Relaxed surfaces of Gd2Ge2O7 (P41212)

Miller indices refer to the conventional cell with roughly a = 6.9 Å, c = 12.5 Å. A slab's termination, or an adsorbate's site, needn't be the most stable one. Unless it was free, the lattice is the bulk crystal's, which may come from another functional.

A (102) slab (24 Gd, 24 Ge and 84 O atoms), relaxed in r2SCAN:
132
Lattice="6.8886 0 0 0 18.6347 0 0 0 29.138" pbc="T T F"
O 2.696 7.417 7.846
Ge 3.963 6.129 7.908
O 5.896 11.649 8.063
O 1.825 17.129 8.058
O 6.726 0.399 8.368
Gd 0.866 6.07 8.538
O 3.916 13.966 8.531
Gd 4.655 0.561 8.748
O 2.913 4.924 8.687
O 5.494 6.555 8.724
O 2.345 11.466 8.937
O 4.119 17.085 8.903
O 2.48 1.147 9.086
O 0.286 9.01 9.121
Ge 1.293 18.479 9.089
O 0.404 4.048 9.203
Gd 2.557 9.3 9.162
Ge 6.151 10.409 9.181
Gd 5.855 13.488 9.325
Ge 2.756 13.076 9.457
O 4.788 2.582 9.76
O 4.708 9.659 9.914
O 1.295 13.978 9.942
Gd 2.521 3.171 10.156
Ge 6.208 3.356 10.4
Ge 4.391 16.68 10.538
O 0.906 6.71 10.632
O 6.582 11.475 10.658
O 1.079 17.877 10.748
O 3.506 7.399 10.78
Gd 5.692 7.62 10.812
O 5.7 15.495 10.761
O 3.944 12.813 10.888
O 4.716 18.403 11.113
O 0.495 2.328 11.176
O 2.115 9.804 11.316
O 5.543 4.624 11.451
Gd 1.001 15.663 11.492
O 3.227 15.92 11.568
Ge 2.335 6.48 11.654
O 2.532 4.76 11.836
Ge 0.696 10.62 11.867
Gd 4.114 10.732 11.958
O 2.998 2.009 12.208
O 6.329 9.514 12.387
Gd 0.869 0.629 12.586
Ge 4.12 0.688 12.574
Gd 4.47 14.239 12.659
O 6.696 13.981 12.838
O 5.75 6.773 12.94
O 1.505 11.711 12.974
Ge 5.787 5.045 13.16
O 5.604 1.201 13.318
O 2.141 6.948 13.357
O 0.378 17.119 13.418
O 2.959 18.314 13.389
O 3.945 9.215 13.548
O 2.315 14.449 13.507
O 4.402 12.147 13.704
O 0.195 4.124 13.846
Ge 1.071 13.244 13.772
Gd 2.416 3.739 13.897
O 4.745 15.865 14.243
O 4.547 4.545 14.328
Ge 2.758 8.26 14.375
Gd 6.014 8.396 14.475
Gd 2.571 16.513 14.666
O 1.102 1.729 14.811
Ge 6.203 16.649 14.766
O 1.3 9.044 14.898
Gd 5.86 2.535 15.242
O 3.64 2.149 15.292
Ge 4.514 11.665 15.369
O 0.961 12.762 15.438
O 5.76 10.461 15.631
O 0.501 15.693 15.591
O 6.404 6.595 15.75
O 3.822 7.79 15.721
O 2.159 5.072 15.822
O 5.586 17.962 15.783
Ge 2.343 1.228 15.978
O 4.948 13.198 16.166
O 2.306 18.135 16.199
O 3.252 10.925 16.304
Gd 1.025 10.67 16.482
Ge 0.676 5.587 16.566
Gd 4.314 5.645 16.551
O 2.886 15.396 16.753
O 6.442 4.266 16.932
Gd 0.672 14.178 17.183
O 5.978 1.515 17.304
Ge 4.141 14.29 17.273
Ge 5.78 18.43 17.487
O 6.67 8.989 17.573
O 2.1 1.648 17.688
Gd 4.443 9.244 17.652
O 5.56 15.105 17.824
O 3.939 3.946 17.963
O 1.271 6.506 18.027
O 0.5 12.096 18.252
Gd 2.249 17.291 18.329
O 4.524 7.027 18.387
O 2.254 9.413 18.383
O 0.062 17.509 18.359
O 3.137 13.436 18.483
O 4.351 18.199 18.509
Ge 0.943 8.23 18.605
Ge 2.764 2.917 18.738
Gd 5.964 3.105 18.985
O 4.738 10.933 19.198
O 1.265 15.252 19.227
O 1.343 3.691 19.377
Ge 6.199 11.833 19.684
Gd 2.41 11.423 19.816
O 3.847 2.228 19.937
Ge 4.739 6.433 20.049
Ge 2.707 14.502 19.96
Gd 6.002 15.61 19.978
O 3.731 15.901 20.02
O 5.925 5.13 20.059
O 0.665 7.821 20.238
O 5.79 13.443 20.203
Gd 1.215 5.711 20.389
O 2.049 18.356 20.417
O 6.358 1.352 20.454
Gd 4.31 0.206 20.603
O 0.471 10.941 20.607
O 3.284 5.877 20.771
O 5.255 7.801 21.063
O 2.451 13.261 21.078
Ge 0.519 0.147 21.233
O 6.14 17.494 21.294

A (100) slab (16 Gd, 16 Ge and 56 O atoms), relaxed in r2SCAN:
88
Lattice="6.8886 0 0 0 12.5475 0 0 0 30.3772" pbc="T T F"
O 0.568 11.038 7.602
O 4.532 10.291 8.398
Ge 6.04 11.237 8.574
O 5.402 0.316 8.8
Gd 2.236 10.434 8.899
O 0.963 1.91 8.999
O 0.137 7.744 9.39
Ge 6.365 1.466 9.752
O 2.741 8.503 9.807
O 6.417 4.705 9.88
Gd 5.169 8.632 9.894
O 6.711 10.555 10.097
Gd 2.529 1.521 10.591
O 4.943 2.243 10.571
Ge 1.337 7.772 10.629
O 2.304 3.697 10.861
O 2.79 11.502 10.893
Ge 0.796 4.62 11.037
Gd 4.534 4.585 11.073
O 0.315 0.803 11.204
O 1.628 6.185 11.347
O 4.66 6.851 11.302
O 0.914 8.804 12.009
O 4.635 9.379 12.047
Ge 3.824 10.991 12.296
Gd 0.552 11.197 12.291
O 6.647 3.989 12.393
O 5.249 11.931 12.503
O 3.256 1.457 12.826
Ge 4.499 7.712 12.801
Gd 5.659 1.594 12.856
O 4.043 4.661 13.251
O 2.647 10.901 13.548
O 0.678 0.714 13.74
O 5.769 7.179 13.891
O 3.222 7.811 13.933
Ge 2.158 1.506 14.206
Gd 1.011 8.054 14.208
O 1.352 5.773 14.406
O 0.208 10.31 14.438
Ge 2.785 4.772 14.48
Gd 6.145 4.835 14.528
O 1.964 3.208 14.72
O 5.641 2.648 14.857
O 5.345 0.021 15.523
O 2.612 0.689 15.691
Ge 6.1 10.969 15.733
O 3.849 5.386 15.765
O 4.648 10.016 15.899
Gd 2.556 10.981 15.868
Gd 4.439 7.732 16.026
Ge 5.687 1.608 16.242
O 6.673 7.833 16.268
O 2.29 8.554 16.423
O 6.351 4.738 16.774
O 0.434 11.058 16.982
O 0.086 1.471 17.407
O 4.52 2.243 17.419
Ge 1.01 7.916 17.479
Gd 2.345 1.508 17.867
O 2.057 3.77 17.87
Gd 4.218 4.634 17.957
Ge 0.619 4.716 18.065
O 4.573 6.906 18.135
O 2.912 11.664 18.11
O 1.305 6.36 18.324
O 0.858 8.911 18.892
O 4.884 9.51 19.077
Gd 0.684 11.18 19.2
O 6.393 4.097 19.339
Gd 5.753 1.671 19.405
Ge 3.881 10.952 19.469
Ge 4.742 7.827 19.617
O 5.33 11.984 19.646
O 3.58 1.811 19.834
O 1.033 0.923 19.854
O 3.86 4.856 20.11
O 2.495 10.469 20.429
O 6.111 7.239 20.568
O 3.453 7.624 20.715
Gd 1.437 7.959 20.849
Ge 2.323 1.529 21.102
Gd 5.876 5.164 21.35
O 1.765 3.225 21.433
Ge 2.766 4.701 21.525
O 1.377 5.83 21.608
O 2.633 0.477 22.332
O 4.119 4.821 22.63

A (100) slab (24 Gd, 24 Ge and 84 O atoms), relaxed in r2SCAN:
132
Lattice="6.8886 0 0 0 12.5475 0 0 0 37.2658" pbc="T T F"
O 0.588 11.057 7.628
O 4.555 10.295 8.412
Ge 6.056 11.251 8.593
O 5.412 0.328 8.814
Gd 2.262 10.435 8.913
O 0.966 1.937 9.003
O 0.178 7.777 9.407
Ge 6.374 1.484 9.761
O 6.424 4.744 9.885
O 2.775 8.52 9.853
Gd 5.203 8.65 9.922
O 6.717 10.573 10.122
Gd 2.541 1.537 10.584
O 4.957 2.268 10.575
Ge 1.365 7.789 10.661
O 2.316 3.714 10.848
O 2.817 11.525 10.884
Ge 0.81 4.637 11.033
Gd 4.538 4.61 11.074
O 0.329 0.82 11.21
O 4.698 6.874 11.339
O 1.658 6.192 11.354
O 0.92 8.809 12.044
O 4.661 9.407 12.072
Ge 3.841 11.019 12.296
Gd 0.556 11.215 12.308
O 6.668 3.999 12.391
O 5.259 11.962 12.526
O 3.273 1.493 12.817
Ge 4.515 7.745 12.831
Gd 5.677 1.624 12.871
O 4.051 4.683 13.25
O 2.646 10.93 13.529
O 0.7 0.745 13.742
O 5.776 7.215 13.938
O 3.229 7.844 13.953
Ge 2.181 1.536 14.197
Gd 1.011 8.08 14.256
O 1.371 5.797 14.423
Ge 2.805 4.797 14.491
Gd 6.154 4.858 14.512
O 0.234 10.347 14.471
O 1.996 3.229 14.745
O 5.659 2.674 14.877
O 5.409 0.066 15.577
O 2.652 0.703 15.67
O 3.888 5.396 15.769
Gd 2.522 10.985 15.837
Ge 6.116 10.993 15.78
O 4.641 10.061 15.878
Gd 4.433 7.78 16.052
Ge 5.752 1.654 16.282
O 6.65 7.913 16.367
O 2.28 8.588 16.406
O 6.401 4.786 16.736
O 0.455 11.045 17.019
O 0.187 1.593 17.404
O 4.562 2.287 17.449
Ge 1.043 7.973 17.527
Gd 2.405 1.516 17.799
O 2.145 3.799 17.918
Gd 4.309 4.648 17.947
Ge 0.686 4.746 18.017
O 2.925 11.67 18.055
O 4.315 6.91 18.161
O 1.309 6.39 18.298
O 0.997 8.945 18.969
O 4.745 9.468 18.969
O 6.472 4.127 19.264
Ge 4.05 11.074 19.311
Gd 0.784 11.168 19.289
O 5.519 12.02 19.329
Gd 5.827 1.752 19.502
Ge 4.485 7.84 19.622
O 1.077 0.955 19.944
O 3.614 1.569 19.875
O 3.982 4.711 20.195
O 5.789 7.182 20.603
O 2.887 10.976 20.607
O 3.262 7.864 20.855
Gd 1.031 7.978 21.042
Ge 2.347 1.526 21.054
O 1.323 5.701 21.311
Ge 2.776 4.757 21.445
Gd 6.053 4.923 21.445
O 0.317 10.315 21.426
O 5.933 2.65 21.599
O 2.126 3.134 21.775
O 5.455 0.047 22.326
O 2.409 0.548 22.49
O 3.825 5.426 22.73
Ge 6.135 10.988 22.666
O 4.719 10.002 22.938
Gd 2.565 10.883 22.895
Ge 5.744 1.668 23.007
O 6.647 7.563 23.009
Gd 4.402 7.731 22.953
O 2.221 8.501 23.318
O 6.317 4.727 23.72
O 0.428 11.103 23.939
O 4.491 2.29 24.078
O 0.104 1.575 24.215
Ge 0.903 7.798 24.274
Gd 2.339 1.469 24.59
O 2.062 3.755 24.789
Gd 4.207 4.655 24.932
Ge 0.611 4.666 24.988
O 1.345 6.323 25.222
O 4.59 7.087 25.174
O 2.84 11.675 25.155
O 0.489 8.765 25.626
Gd 0.432 10.968 26.142
Gd 5.804 1.657 26.157
O 6.395 4.1 26.278
O 5.309 12.103 26.412
O 3.617 1.925 26.456
O 4.964 9.711 26.604
O 1.046 0.908 26.727
Ge 4.841 7.943 26.73
Ge 3.69 11.137 26.708
O 3.856 4.648 27.089
O 2.277 10.002 27.169
Gd 1.58 7.723 27.418
O 6.233 7.252 27.605
Ge 2.517 1.307 27.673
O 3.621 7.383 27.819
O 3.208 12.304 28.112
Gd 5.807 5.197 28.302
O 1.364 5.418 28.445
Ge 2.817 4.408 28.531
O 2.188 2.695 28.707
O 4.141 4.668 29.639
